Relaxed structures from a DFT study of the coincidence interface of Cu(111) with Si-terminated 3C-SiC(111)

They can include metastable forms and reference structures, such as a clean host or a free molecule. Learned potentials proposed many of the starting structures, and made any amorphous part.

A slab (C36Cu51Si36), relaxed in r2SCAN with the first 18 atoms held:
123
Lattice="8.8487 2.1895 0 -6.3205 6.5684 0 0 0 29.047" pbc="T T F"
Si -2.094 2.176 22.42
Si 0.855 2.905 22.42
Si 3.805 3.635 22.42
Si -4.201 4.365 22.42
Si -1.252 5.095 22.42
Si 1.698 5.825 22.42
Si -6.308 6.555 22.42
Si -3.358 7.284 22.42
Si -0.409 8.014 22.42
C 1.277 1.203 23.049
C 4.226 1.932 23.049
C 7.176 2.662 23.049
C -0.83 3.392 23.049
C 2.119 4.122 23.049
C 5.069 4.852 23.049
C -2.937 5.581 23.049
C 0.013 6.311 23.049
C 2.962 7.041 23.049
Cu 0.427 0.232 6.429
Cu -0.835 2.424 6.45
Cu 4.229 2.42 6.432
Cu 6.752 2.421 6.432
Cu 2.96 4.602 6.45
Cu 5.49 4.605 6.432
Cu -3.353 6.802 6.429
Cu -0.824 6.8 6.45
Cu 4.227 6.791 6.429
Cu 1.696 2.424 6.451
Cu -2.089 4.608 6.451
Cu 0.434 4.608 6.469
Cu 1.695 6.793 6.451
Cu -4.623 6.068 8.438
Cu 0.425 1.695 8.474
Cu 2.969 1.688 8.467
Cu 5.497 1.696 8.481
Cu -3.363 3.873 8.467
Cu -0.833 3.879 8.51
Cu 1.699 3.876 8.51
Cu 4.229 3.869 8.481
Cu 6.745 3.881 8.481
Cu -2.085 6.073 8.474
Cu 0.436 6.071 8.51
Cu 2.961 6.057 8.474
Cu 1.696 8.264 8.467
Cu -0.842 0.975 10.521
Cu 1.69 0.959 10.483
Cu 2.963 3.132 10.549
Cu -2.109 3.156 10.549
Cu -3.355 5.345 10.483
Cu 4.218 5.32 10.521
Cu -2.074 7.53 10.521
Cu 0.448 7.537 10.549
Cu 2.966 7.521 10.483
Cu 5.49 3.149 10.558
Cu 0.417 3.166 10.566
Cu -0.807 5.344 10.566
Cu 1.691 5.315 10.566
Cu 0.409 0.191 12.518
Cu -3.379 6.839 12.518
Cu 4.272 6.795 12.518
Cu -0.824 2.423 12.64
Cu 1.632 2.438 12.565
Cu 2.956 4.612 12.64
Cu -2.045 4.657 12.565
Cu 1.715 6.731 12.565
Cu -0.83 6.79 12.64
Cu 4.197 2.442 12.676
Cu 6.749 2.382 12.676
Cu 5.525 4.622 12.676
Si -2.083 2.166 14.796
Si 0.855 2.877 14.767
Si 3.808 3.65 14.796
Si -4.188 4.376 14.809
Si -1.277 5.11 14.767
Si 1.723 5.839 14.767
Si -3.375 7.291 14.809
Si -0.423 8.01 14.796
Si 2.544 8.727 14.809
C -0.825 3.401 15.42
C 2.109 4.122 15.42
C 0.018 6.302 15.42
C 1.267 1.196 15.474
C 4.219 1.94 15.452
C 7.173 2.653 15.452
C 5.079 4.854 15.452
C -2.938 5.593 15.474
C 2.972 7.036 15.474
Si -0.828 3.393 17.334
Si 2.117 4.123 17.334
Si 0.012 6.309 17.334
Si 1.273 1.199 17.357
Si 4.224 1.938 17.352
Si 7.172 2.658 17.352
Si 5.075 4.851 17.352
Si -2.938 5.586 17.357
Si 2.967 7.04 17.357
C -0.414 1.691 17.971
C 2.538 2.423 17.972
C 5.49 3.149 17.978
C -2.511 3.879 17.972
C 0.434 4.608 17.961
C 3.385 5.333 17.971
C -4.623 6.068 17.99
C -1.669 6.802 17.971
C 1.275 7.523 17.972
Si -0.412 1.69 19.875
Si 2.54 2.421 19.876
Si 5.49 3.149 19.88
Si -2.514 3.878 19.876
Si 0.434 4.608 19.871
Si 3.384 5.335 19.875
Si -4.623 6.068 19.882
Si -1.671 6.8 19.875
Si 1.276 7.526 19.876
C -2.095 2.176 20.488
C 0.854 2.906 20.483
C 3.805 3.634 20.488
C -1.25 5.096 20.483
C 1.698 5.823 20.483
C 4.648 6.552 20.486
C -3.357 7.286 20.486
C -0.408 8.015 20.488
C 2.539 8.745 20.486

A slab (C36Cu52Si36), relaxed in r2SCAN with the first 18 atoms held:
124
Lattice="8.8487 2.1895 0 -6.3205 6.5684 0 0 0 29.047" pbc="T T F"
Si -2.098 2.186 22.42
Si 0.852 2.916 22.42
Si 3.801 3.646 22.42
Si -4.205 4.376 22.42
Si -1.255 5.106 22.42
Si 1.695 5.835 22.42
Si -6.311 6.565 22.42
Si -3.362 7.295 22.42
Si -0.412 8.025 22.42
C 1.273 1.213 23.049
C 4.223 1.943 23.049
C 7.172 2.673 23.049
C -0.834 3.403 23.049
C 2.116 4.133 23.049
C 5.066 4.862 23.049
C -2.94 5.592 23.049
C 0.009 6.322 23.049
C 2.959 7.052 23.049
Cu -1.264 2.19 6.409
Cu 1.275 2.19 6.406
Cu 3.805 2.19 6.409
Cu 6.326 2.186 6.406
Cu -2.52 4.378 6.42
Cu 0.008 4.373 6.42
Cu 2.539 4.371 6.409
Cu 5.06 4.377 6.409
Cu -6.311 6.565 6.394
Cu -3.775 6.571 6.409
Cu -1.252 6.565 6.42
Cu 1.274 6.556 6.409
Cu 3.804 6.562 6.406
Cu 0.003 1.456 8.422
Cu 2.549 1.464 8.444
Cu 6.317 3.653 8.444
Cu -5.045 5.841 8.422
Cu 2.538 5.821 8.444
Cu 1.277 8.02 8.422
Cu 5.074 1.463 8.456
Cu -1.262 3.647 8.462
Cu 1.274 3.635 8.456
Cu 3.801 3.646 8.461
Cu -2.515 5.841 8.462
Cu 0.011 5.829 8.462
Cu 5.056 5.84 8.456
Cu 1.275 0.74 10.456
Cu -2.548 2.93 10.513
Cu -0.011 2.904 10.494
Cu 2.547 2.911 10.528
Cu 5.066 2.927 10.528
Cu 7.582 2.911 10.456
Cu -3.784 5.13 10.494
Cu -1.255 5.106 10.532
Cu 1.276 5.074 10.513
Cu 3.792 5.1 10.528
Cu -2.493 7.313 10.513
Cu 0.03 7.284 10.494
Cu 2.548 7.287 10.456
Cu -1.32 2.15 12.53
Cu 1.337 6.527 12.53
Cu -6.311 6.565 12.464
Cu -3.782 6.64 12.53
Cu 6.326 2.12 12.552
Cu 1.217 2.223 12.552
Cu -2.521 4.406 12.615
Cu -0.016 4.359 12.615
Cu -1.228 6.552 12.615
Cu 3.861 6.596 12.552
Cu 3.79 2.191 12.689
Cu 2.547 4.383 12.689
Cu 5.067 4.364 12.689
Si 2.945 0.734 14.789
Si 0.84 2.933 14.791
Si 3.801 3.646 14.806
Si -4.184 4.377 14.791
Si 6.752 4.361 14.789
Si -1.255 5.106 14.772
Si 1.707 5.843 14.789
Si -6.311 6.565 14.787
Si -0.421 8.006 14.791
C 1.264 1.224 15.449
C 7.167 2.66 15.449
C 2.972 7.054 15.449
C 4.219 1.94 15.45
C -0.844 3.403 15.451
C 2.115 4.138 15.45
C 5.07 4.86 15.45
C -2.935 5.601 15.451
C 0.014 6.313 15.451
Si 1.269 1.218 17.345
Si 7.17 2.667 17.345
Si -0.837 3.402 17.347
Si -2.939 5.595 17.347
Si 0.011 6.32 17.347
Si 2.965 7.053 17.345
Si 4.219 1.943 17.352
Si 2.118 4.136 17.352
Si 5.067 4.859 17.352
C -0.417 1.699 17.973
C 2.535 2.432 17.974
C 5.486 3.157 17.974
C -2.521 3.89 17.973
C 0.43 4.617 17.973
C 3.383 5.349 17.974
C -4.624 6.083 17.973
C -1.675 6.809 17.973
C 1.276 7.535 17.973
Si -0.414 1.699 19.875
Si 2.537 2.43 19.877
Si 5.487 3.158 19.877
Si -2.52 3.89 19.876
Si 0.43 4.618 19.876
Si 3.381 5.349 19.877
Si -4.626 6.081 19.875
Si -1.675 6.809 19.876
Si 1.275 7.537 19.875
C -2.099 2.187 20.486
C 0.851 2.915 20.486
C 3.801 3.646 20.487
C -4.205 4.377 20.486
C -1.255 5.106 20.486
C 1.695 5.834 20.486
C -6.311 6.565 20.486
C -3.361 7.296 20.486
C -0.411 8.024 20.486

A slab (C36Cu52Si36), relaxed in r2SCAN with the first 18 atoms held:
124
Lattice="8.8487 2.1895 0 -6.3205 6.5684 0 0 0 29.047" pbc="T T F"
Si -2.098 2.183 22.42
Si 0.852 2.913 22.42
Si 3.801 3.643 22.42
Si -4.205 4.373 22.42
Si -1.255 5.103 22.42
Si 1.694 5.833 22.42
Si -6.312 6.562 22.42
Si -3.362 7.292 22.42
Si -0.412 8.022 22.42
C 1.273 1.21 23.049
C 4.223 1.94 23.049
C 7.172 2.67 23.049
C -0.834 3.4 23.049
C 2.116 4.13 23.049
C 5.065 4.859 23.049
C -2.941 5.589 23.049
C 0.009 6.319 23.049
C 2.958 7.049 23.049
Cu 0.007 0.476 6.397
Cu -1.264 2.672 6.404
Cu 1.27 2.673 6.397
Cu 3.808 2.676 6.404
Cu 6.331 2.671 6.408
Cu -2.521 4.86 6.408
Cu 0.003 4.862 6.416
Cu 2.537 4.858 6.408
Cu 5.065 4.859 6.405
Cu -3.779 7.05 6.397
Cu 1.273 7.043 6.416
Cu 3.804 7.04 6.404
Cu -1.25 7.052 6.416
Cu 0.004 1.943 8.42
Cu 2.542 1.943 8.42
Cu 7.6 1.938 8.443
Cu 1.267 4.125 8.443
Cu -5.047 6.313 8.42
Cu -2.52 6.326 8.443
Cu 5.078 1.95 8.453
Cu -3.786 4.125 8.453
Cu -1.27 4.136 8.453
Cu 3.806 4.13 8.453
Cu 6.327 4.134 8.453
Cu 0.009 6.319 8.469
Cu 2.539 6.303 8.453
Cu 1.273 1.21 10.441
Cu 3.818 1.234 10.477
Cu -2.538 3.406 10.53
Cu -0.02 3.402 10.477
Cu 2.531 3.395 10.483
Cu 5.08 3.413 10.53
Cu 7.601 3.397 10.483
Cu -3.785 5.597 10.483
Cu -1.271 5.605 10.52
Cu 1.267 5.568 10.52
Cu 3.805 5.57 10.53
Cu 0.03 7.784 10.52
Cu 2.55 7.752 10.477
Cu 0.037 0.424 12.488
Cu 1.21 2.674 12.488
Cu -3.748 7.102 12.488
Cu -1.287 2.614 12.572
Cu 6.339 2.64 12.626
Cu 3.769 2.725 12.572
Cu -0.037 4.849 12.591
Cu -2.498 4.882 12.626
Cu 2.507 4.866 12.626
Cu 1.305 7.014 12.591
Cu 3.865 7.049 12.572
Cu -1.241 7.094 12.591
Cu 5.065 4.859 12.764
Si 0.843 2.913 14.787
Si 3.786 3.655 14.798
Si -4.187 4.38 14.798
Si 6.748 4.354 14.798
Si -1.244 5.096 14.782
Si 1.695 5.845 14.782
Si -6.307 6.555 14.787
Si -3.358 7.299 14.787
Si -0.424 8.016 14.782
C 1.273 1.21 15.449
C 7.171 2.656 15.45
C 2.104 4.137 15.45
C 5.065 4.859 15.447
C -2.928 5.595 15.45
C 4.219 1.949 15.452
C -0.84 3.392 15.452
C 0.009 6.319 15.452
C 2.968 7.047 15.452
Si 1.273 1.21 17.344
Si 4.219 1.945 17.348
Si 7.171 2.665 17.348
Si -0.836 3.395 17.348
Si 2.112 4.133 17.348
Si -2.936 5.59 17.348
Si 0.009 6.319 17.348
Si 2.964 7.049 17.348
Si 5.065 4.859 17.353
C -0.414 1.693 17.974
C 2.534 2.43 17.974
C 5.487 3.157 17.975
C -2.52 3.886 17.975
C 0.426 4.615 17.973
C 3.38 5.346 17.975
C -4.622 6.077 17.974
C -1.675 6.809 17.973
C 1.276 7.533 17.973
Si -0.413 1.695 19.876
Si 2.536 2.428 19.876
Si 5.487 3.157 19.878
Si -2.52 3.886 19.878
Si 0.429 4.616 19.876
Si 3.38 5.346 19.878
Si -4.625 6.076 19.876
Si -1.676 6.807 19.876
Si 1.274 7.534 19.876
C -2.098 2.183 20.486
C 0.85 2.913 20.486
C 3.801 3.643 20.486
C -4.205 4.373 20.486
C -1.256 5.104 20.486
C 1.694 5.831 20.486
C -6.311 6.561 20.486
C -3.362 7.293 20.486
C -0.411 8.022 20.486

A slab (C36Cu52Si36), relaxed in r2SCAN with the first 18 atoms held:
124
Lattice="8.8487 2.1895 0 -6.3205 6.5684 0 0 0 29.047" pbc="T T F"
Si -2.098 2.186 22.42
Si 0.852 2.916 22.42
Si 3.801 3.646 22.42
Si -4.205 4.376 22.42
Si -1.255 5.106 22.42
Si 1.695 5.835 22.42
Si -6.311 6.565 22.42
Si -3.362 7.295 22.42
Si -0.412 8.025 22.42
C 1.273 1.213 23.049
C 4.223 1.943 23.049
C 7.172 2.673 23.049
C -0.834 3.403 23.049
C 2.116 4.133 23.049
C 5.066 4.862 23.049
C -2.94 5.592 23.049
C 0.009 6.322 23.049
C 2.959 7.052 23.049
Cu -1.887 2.091 6.394
Cu 0.651 2.096 6.406
Cu 3.174 2.09 6.414
Cu 5.699 2.082 6.404
Cu 8.231 2.087 6.402
Cu -3.157 4.282 6.412
Cu -0.621 4.28 6.408
Cu 1.909 4.281 6.407
Cu 4.429 4.279 6.405
Cu -4.41 6.471 6.419
Cu -1.885 6.463 6.42
Cu 0.645 6.46 6.409
Cu 3.168 6.469 6.408
Cu -0.613 1.364 8.418
Cu -1.89 3.546 8.432
Cu 5.703 3.548 8.42
Cu 0.654 3.552 8.447
Cu 4.423 5.744 8.448
Cu 0.645 7.915 8.432
Cu 3.168 7.933 8.449
Cu 1.921 1.367 8.456
Cu 4.443 1.355 8.454
Cu 3.178 3.553 8.454
Cu -3.149 5.737 8.468
Cu -0.616 5.723 8.459
Cu 1.91 5.735 8.459
Cu 6.977 2.814 10.446
Cu 0.657 0.655 10.481
Cu -0.623 2.823 10.464
Cu 1.933 2.834 10.518
Cu 4.457 2.813 10.489
Cu -4.434 5.023 10.518
Cu -1.895 4.992 10.511
Cu 0.655 4.993 10.535
Cu 3.166 5.016 10.533
Cu 5.681 5.008 10.465
Cu -3.132 7.201 10.527
Cu -0.61 7.167 10.497
Cu 1.906 7.197 10.505
Cu 5.758 2.038 12.506
Cu -1.917 2.087 12.47
Cu 8.291 2.129 12.51
Cu 0.627 2.16 12.538
Cu 3.196 2.069 12.615
Cu 4.421 4.216 12.566
Cu -3.202 4.256 12.561
Cu -0.666 4.299 12.589
Cu -1.874 6.445 12.615
Cu -4.396 6.512 12.599
Cu 0.688 6.472 12.631
Cu 1.905 4.276 12.738
Cu 3.188 6.472 12.668
Si 0.833 2.927 14.794
Si 3.791 3.627 14.795
Si -4.199 4.365 14.787
Si 6.744 4.375 14.786
Si -1.263 5.124 14.786
Si 1.703 5.843 14.804
Si -6.298 6.572 14.788
Si -3.367 7.294 14.774
Si -0.404 8.026 14.786
C 4.224 1.933 15.45
C 7.179 2.674 15.448
C -0.847 3.413 15.448
C 2.111 4.133 15.448
C 5.057 4.852 15.449
C 2.967 7.056 15.45
C 1.274 1.224 15.451
C -2.947 5.594 15.451
C 0.013 6.326 15.451
Si 1.271 1.219 17.347
Si 4.222 1.941 17.347
Si 7.174 2.675 17.343
Si -0.839 3.409 17.345
Si 5.061 4.858 17.346
Si -2.943 5.593 17.347
Si 0.012 6.326 17.35
Si 2.961 7.052 17.35
Si 2.112 4.134 17.352
C -0.414 1.705 17.972
C 2.537 2.432 17.973
C 5.487 3.157 17.972
C -2.525 3.89 17.972
C 0.428 4.622 17.974
C 3.378 5.349 17.974
C -4.627 6.083 17.973
C -1.676 6.808 17.973
C 1.276 7.541 17.974
Si -0.414 1.703 19.874
Si 2.537 2.432 19.876
Si 5.486 3.16 19.875
Si -2.522 3.89 19.875
Si 0.429 4.621 19.877
Si 3.378 5.35 19.877
Si -4.627 6.082 19.876
Si -1.677 6.809 19.876
Si 1.273 7.54 19.876
C -2.1 2.188 20.486
C 0.851 2.918 20.486
C 3.801 3.647 20.486
C -4.207 4.378 20.486
C -1.257 5.106 20.486
C 1.693 5.837 20.487
C -6.312 6.569 20.486
C -3.362 7.297 20.485
C -0.413 8.025 20.486

A slab (C36Cu52Si36), relaxed in r2SCAN with the first 18 atoms held:
124
Lattice="8.8487 2.1895 0 -6.3205 6.5684 0 0 0 29.047" pbc="T T F"
Si 0.835 2.913 22.42
Si 3.785 3.643 22.42
Si 6.734 4.373 22.42
Si -1.272 5.103 22.42
Si 1.678 5.833 22.42
Si 4.628 6.562 22.42
Si -3.378 7.292 22.42
Si -0.429 8.022 22.42
Si 2.521 8.752 22.42
C -0.429 1.697 23.049
C 2.521 2.427 23.049
C 5.47 3.156 23.049
C -2.536 3.886 23.049
C 0.414 4.616 23.049
C 3.364 5.346 23.049
C -4.642 6.076 23.049
C -1.693 6.806 23.049
C 1.257 7.535 23.049
Cu -0.01 0.478 6.409
Cu -1.274 2.678 6.403
Cu 1.256 2.673 6.409
Cu 3.793 2.668 6.403
Cu 6.32 2.668 6.405
Cu -2.538 4.866 6.405
Cu -0.013 4.865 6.414
Cu 2.516 4.854 6.405
Cu 5.049 4.859 6.396
Cu -3.797 7.048 6.409
Cu 1.254 7.041 6.414
Cu 3.779 7.043 6.403
Cu -1.264 7.05 6.414
Cu -0.01 1.947 8.434
Cu 2.528 1.938 8.434
Cu 5.062 1.945 8.45
Cu -3.806 4.129 8.433
Cu -1.282 4.139 8.45
Cu 3.789 4.125 8.433
Cu 6.315 4.135 8.433
Cu -5.069 6.313 8.434
Cu 2.518 6.305 8.45
Cu 7.578 1.933 8.452
Cu 1.25 4.133 8.452
Cu -2.53 6.323 8.452
Cu -0.007 6.319 8.478
Cu 1.257 1.21 10.464
Cu 3.807 1.227 10.493
Cu -2.552 3.409 10.49
Cu -0.033 3.411 10.493
Cu 2.517 3.398 10.479
Cu 5.065 3.409 10.49
Cu 7.581 3.397 10.479
Cu -3.799 5.593 10.479
Cu -1.277 5.599 10.542
Cu 1.251 5.58 10.542
Cu 3.785 5.571 10.49
Cu 0.003 7.779 10.542
Cu 2.524 7.751 10.493
Cu 0.023 0.425 12.496
Cu -1.312 2.625 12.549
Cu 1.194 2.671 12.496
Cu 3.766 2.727 12.549
Cu 3.844 7.037 12.549
Cu -3.767 7.102 12.496
Cu 6.326 2.648 12.609
Cu -2.523 4.882 12.609
Cu 2.495 4.859 12.609
Cu 5.049 4.859 12.62
Cu -0.042 4.848 12.669
Cu 1.284 7.025 12.669
Cu -1.264 7.085 12.669
Si 2.945 0.739 14.793
Si 5.909 1.462 14.797
Si 0.821 2.907 14.793
Si 3.785 3.646 14.777
Si 6.731 4.371 14.777
Si -1.288 5.114 14.797
Si 1.677 5.813 14.797
Si 4.631 6.561 14.777
Si 2.533 8.742 14.793
C 0.401 4.613 15.448
C -1.689 6.818 15.448
C 1.266 7.526 15.448
C -0.434 1.688 15.451
C 2.516 2.436 15.451
C 5.471 3.159 15.451
C -2.538 3.885 15.451
C 3.366 5.344 15.451
C -4.632 6.076 15.451
Si -0.43 1.693 17.346
Si 2.518 2.43 17.346
Si 5.472 3.156 17.348
Si -2.537 3.888 17.348
Si 3.362 5.344 17.348
Si -4.639 6.077 17.346
Si 0.407 4.615 17.35
Si -1.69 6.812 17.35
Si 1.261 7.53 17.35
C 1.257 1.21 17.974
C 4.205 1.944 17.974
C 7.156 2.665 17.973
C -0.853 3.397 17.974
C 2.095 4.131 17.973
C 5.049 4.859 17.972
C -2.953 5.592 17.973
C -0.007 6.319 17.974
C 2.946 7.048 17.974
Si 1.257 1.21 19.875
Si 4.205 1.941 19.877
Si 7.156 2.668 19.876
Si -0.851 3.398 19.877
Si 2.098 4.13 19.876
Si 5.049 4.859 19.876
Si -2.956 5.59 19.876
Si -0.007 6.319 19.878
Si 2.944 7.049 19.877
C 0.835 2.913 20.486
C 3.784 3.644 20.486
C 6.734 4.371 20.486
C -1.271 5.102 20.486
C 1.678 5.833 20.486
C 4.629 6.563 20.486
C -3.378 7.293 20.486
C -0.43 8.022 20.486
C 2.521 8.751 20.486

A slab (C36Cu53Si36), relaxed in r2SCAN with the first 18 atoms held:
125
Lattice="8.8487 2.1895 0 -6.3205 6.5684 0 0 0 29.047" pbc="T T F"
Si -2.098 2.186 22.42
Si 0.852 2.916 22.42
Si 3.801 3.646 22.42
Si -4.205 4.376 22.42
Si -1.255 5.106 22.42
Si 1.695 5.835 22.42
Si -6.311 6.565 22.42
Si -3.362 7.295 22.42
Si -0.412 8.025 22.42
C 1.273 1.213 23.049
C 4.223 1.943 23.049
C 7.172 2.673 23.049
C -0.834 3.403 23.049
C 2.116 4.133 23.049
C 5.066 4.862 23.049
C -2.94 5.592 23.049
C 0.009 6.322 23.049
C 2.959 7.052 23.049
Cu 0.464 0.204 6.241
Cu -0.792 2.409 6.238
Cu 1.737 2.395 6.23
Cu 4.271 2.391 6.245
Cu 3.003 4.574 6.215
Cu 5.539 4.6 6.221
Cu 4.256 6.774 6.247
Cu 6.788 2.404 6.261
Cu -2.062 4.603 6.25
Cu 0.468 4.596 6.261
Cu -3.319 6.775 6.253
Cu -0.787 6.784 6.295
Cu 1.73 6.77 6.267
Cu 4.301 3.865 8.239
Cu 2.999 1.649 8.273
Cu 0.463 1.668 8.263
Cu 5.542 1.68 8.337
Cu 1.732 3.846 8.263
Cu -3.331 3.878 8.293
Cu -0.822 3.888 8.278
Cu 6.787 3.886 8.282
Cu -4.594 6.046 8.28
Cu 2.995 5.995 8.269
Cu -2.05 6.063 8.317
Cu 1.73 8.23 8.281
Cu 0.481 6.048 8.362
Cu 3.097 3.144 10.212
Cu -0.839 0.953 10.292
Cu 0.372 3.153 10.26
Cu -3.323 5.357 10.347
Cu 2.999 7.399 10.254
Cu 1.685 0.949 10.352
Cu 5.55 3.148 10.399
Cu -2.084 3.165 10.386
Cu 1.741 5.219 10.422
Cu 4.291 5.311 10.363
Cu -0.799 5.358 10.42
Cu -2.043 7.538 10.379
Cu 0.511 7.514 10.439
Cu 1.792 2.828 12.076
Cu -6.172 6.453 12.196
Cu -3.311 6.848 12.38
Cu 4.331 6.813 12.41
Cu -0.791 2.334 12.458
Cu 4.201 2.497 12.548
Cu -2.06 4.645 12.488
Cu 1.647 6.585 12.48
Cu -0.86 6.828 12.545
Cu 6.658 2.361 12.582
Cu 0.337 4.6 12.594
Cu 5.61 4.625 12.57
Cu 3.136 4.701 12.566
Cu 1.23 1.277 13.507
Si -4.191 4.365 14.747
Si -1.247 5.103 14.749
Si -2.086 2.178 14.753
Si 3.807 3.662 14.759
Si 1.693 5.83 14.751
Si -3.316 7.275 14.849
Si -0.43 8.016 14.761
Si 2.497 8.701 14.837
Si 0.828 2.985 14.882
C 4.226 1.957 15.444
C 7.155 2.665 15.439
C 5.077 4.859 15.433
C -2.931 5.573 15.445
C 0.009 6.32 15.433
C 2.969 7.026 15.439
C 1.268 1.21 15.507
C -0.859 3.41 15.465
C 2.129 4.148 15.455
Si 4.223 1.95 17.347
Si 7.165 2.669 17.345
Si 5.071 4.861 17.336
Si -2.938 5.586 17.345
Si 0.007 6.322 17.334
Si 2.963 7.044 17.34
Si 1.27 1.213 17.378
Si -0.845 3.404 17.358
Si 2.121 4.138 17.353
C -0.42 1.698 17.976
C 2.537 2.433 17.977
C 5.486 3.161 17.973
C -2.524 3.888 17.981
C 0.429 4.62 17.968
C 3.387 5.348 17.973
C -4.625 6.075 17.973
C -1.677 6.811 17.965
C 1.275 7.535 17.964
Si -0.416 1.699 19.88
Si 2.538 2.431 19.88
Si 5.487 3.16 19.876
Si -2.521 3.889 19.88
Si 0.43 4.62 19.874
Si 3.382 5.349 19.876
Si -4.626 6.076 19.877
Si -1.676 6.809 19.872
Si 1.273 7.537 19.871
C -2.1 2.186 20.489
C 0.85 2.916 20.485
C 3.802 3.646 20.488
C -4.205 4.376 20.49
C -1.255 5.107 20.484
C 1.695 5.835 20.483
C -6.312 6.564 20.485
C -3.362 7.295 20.485
C -0.412 8.024 20.483

A slab (C36Cu51Si36), relaxed in r2SCAN with the first 18 atoms held:
123
Lattice="8.8487 2.1895 0 -6.3205 6.5684 0 0 0 29.047" pbc="T T F"
Si 0.851 2.909 22.42
Si 3.8 3.638 22.42
Si 6.75 4.368 22.42
Si -1.256 5.098 22.42
Si 1.694 5.828 22.42
Si 4.643 6.558 22.42
Si -3.363 7.288 22.42
Si -0.413 8.017 22.42
Si 2.536 8.747 22.42
C 1.272 1.206 23.049
C 4.222 1.935 23.049
C 7.171 2.665 23.049
C -0.835 3.395 23.049
C 2.115 4.125 23.049
C 5.064 4.855 23.049
C -2.941 5.585 23.049
C 0.008 6.314 23.049
C 2.958 7.044 23.049
Cu 7.592 2.419 6.436
Cu -3.791 4.614 6.433
Cu -1.25 4.616 6.433
Cu 6.33 4.604 6.433
Cu 0.011 6.802 6.436
Cu 2.534 6.803 6.436
Cu 0.014 2.422 6.455
Cu 2.536 2.422 6.473
Cu 5.063 2.415 6.454
Cu 1.279 4.614 6.454
Cu 3.797 4.607 6.455
Cu -5.053 6.806 6.454
Cu -2.523 6.806 6.455
Cu -2.52 3.882 8.441
Cu -1.261 1.687 8.471
Cu 1.269 1.693 8.514
Cu 3.802 1.689 8.514
Cu 6.332 1.682 8.485
Cu 0.018 3.887 8.478
Cu 2.538 3.884 8.514
Cu 5.064 3.871 8.478
Cu -3.793 6.077 8.478
Cu -1.249 6.07 8.471
Cu 1.279 6.079 8.485
Cu 3.798 6.078 8.471
Cu 2.526 8.263 8.485
Cu 6.321 3.133 10.525
Cu -1.252 3.159 10.485
Cu -2.528 5.341 10.485
Cu 0.028 5.344 10.525
Cu 5.069 5.335 10.485
Cu -5.061 5.357 10.525
Cu -0.007 0.97 10.553
Cu 2.519 0.979 10.569
Cu 3.794 3.128 10.569
Cu 1.296 3.158 10.569
Cu 2.55 5.351 10.553
Cu -1.255 7.514 10.553
Cu 1.272 7.531 10.562
Cu -3.809 4.573 12.519
Cu 6.374 4.609 12.519
Cu -1.277 4.652 12.519
Cu 5.057 2.425 12.645
Cu 0.057 2.47 12.566
Cu 3.817 4.545 12.566
Cu 1.274 4.603 12.645
Cu -5.042 6.806 12.645
Cu -2.586 6.82 12.566
Cu 7.625 2.436 12.68
Cu -0.02 6.822 12.68
Cu 2.532 6.766 12.68
Si 5.91 1.464 14.797
Si -2.085 2.19 14.809
Si 0.826 2.923 14.767
Si 3.825 3.652 14.767
Si -1.272 5.104 14.809
Si 1.679 5.823 14.797
Si -6.301 6.547 14.797
Si 4.646 6.54 14.809
Si -3.363 7.259 14.767
C 1.278 1.215 15.42
C 4.211 1.936 15.42
C 2.12 4.115 15.42
C 7.181 2.668 15.451
C -0.835 3.407 15.474
C 5.075 4.85 15.474
C -2.951 5.578 15.474
C 0.001 6.322 15.451
C 2.955 7.034 15.451
Si 1.274 1.207 17.333
Si 4.22 1.937 17.333
Si 2.115 4.123 17.333
Si 7.177 2.665 17.351
Si -0.836 3.399 17.356
Si 5.069 4.854 17.356
Si -2.945 5.581 17.356
Si 0.006 6.32 17.351
Si 2.954 7.04 17.351
C -0.409 1.693 17.971
C 2.536 2.422 17.961
C 5.487 3.146 17.97
C -2.52 3.882 17.989
C 0.433 4.616 17.97
C 3.377 5.337 17.971
C -4.632 6.073 17.97
C -1.68 6.805 17.971
C 1.272 7.531 17.977
Si -0.411 1.692 19.875
Si 2.536 2.422 19.87
Si 5.486 3.149 19.875
Si -2.52 3.882 19.882
Si 0.432 4.613 19.875
Si 3.378 5.34 19.875
Si -4.63 6.072 19.875
Si -1.678 6.803 19.875
Si 1.272 7.531 19.879
C 0.852 2.91 20.483
C 3.801 3.637 20.483
C 6.751 4.366 20.486
C -1.255 5.1 20.486
C 1.695 5.828 20.488
C 4.641 6.558 20.486
C -3.364 7.288 20.483
C -0.413 8.016 20.488
C 2.536 8.748 20.488
